Relaxed structures: P-3m1 SrMg2Sb2(0001) on P42/mnm SnO2(100)

4 cells of SrMg2Sb2(0001) on 5 of SnO2(100), with [11-20] along [010]; the film is strained by +0.8% and −1.9% in the plane and +0.4% along its normal. The learned potential PET-MAD placed the film on the substrate, for up to three pairs of terminations. DFT then relaxed up to 6 Å on each side of the interface, with the rest of the substrate held and the rest of the film rigid, and the same atoms of each slab alone.

The strained slab of P-3m1 SrMg2Sb2(0001) alone (24 Mg, 24 Sb and 12 Sr atoms), relaxed in r2SCAN+rVV10:
60
Lattice="0 4.7519 0 -16.0241 0 0 0 0 34.56" pbc="T T F"
Mg -12.837 0.088 6.764
Mg -4.826 0.088 6.765
Mg -8.832 2.465 6.763
Mg -0.819 2.465 6.764
Sb -10.143 0.088 7.336
Sb -2.131 0.086 7.337
Sb -14.149 2.463 7.337
Sb -6.138 2.462 7.339
Sr -15.488 0.085 9.448
Sr -7.477 0.086 9.448
Sr -11.482 2.461 9.448
Sr -3.47 2.46 9.449
Sb -12.806 0.088 11.45
Sb -4.794 0.088 11.45
Sb -8.8 2.464 11.45
Sb -0.788 2.464 11.45
Mg -10.116 0.088 12.353
Mg -2.104 0.088 12.353
Mg -14.122 2.464 12.353
Mg -6.11 2.464 12.353
Mg -12.824 0.086 14.352
Mg -4.812 0.086 14.352
Mg -8.818 2.462 14.352
Mg -0.806 2.462 14.352
Sb -10.133 0.088 15.256
Sb -2.121 0.088 15.256
Sb -14.139 2.464 15.256
Sb -6.127 2.464 15.256
Sr -15.476 0.087 17.281
Sr -7.463 0.087 17.281
Sr -11.469 2.463 17.281
Sr -3.457 2.463 17.281
Sb -12.806 0.088 19.305
Sb -4.794 0.088 19.305
Sb -8.8 2.464 19.305
Sb -0.788 2.464 19.305
Mg -10.116 0.088 20.208
Mg -2.104 0.088 20.208
Mg -14.122 2.464 20.208
Mg -6.11 2.464 20.208
Mg -12.824 0.086 22.207
Mg -4.812 0.086 22.207
Mg -8.818 2.462 22.207
Mg -0.806 2.462 22.207
Sb -10.133 0.088 23.111
Sb -2.121 0.088 23.111
Sb -14.139 2.464 23.111
Sb -6.127 2.464 23.111
Sr -15.463 0.089 25.113
Sr -7.451 0.089 25.113
Sr -11.457 2.465 25.113
Sr -3.445 2.465 25.113
Sb -12.8 0.088 27.226
Sb -4.787 0.088 27.226
Sb -8.793 2.464 27.226
Sb -0.781 2.464 27.226
Mg -10.109 0.089 27.797
Mg -2.097 0.089 27.797
Mg -14.115 2.465 27.797
Mg -6.103 2.465 27.797
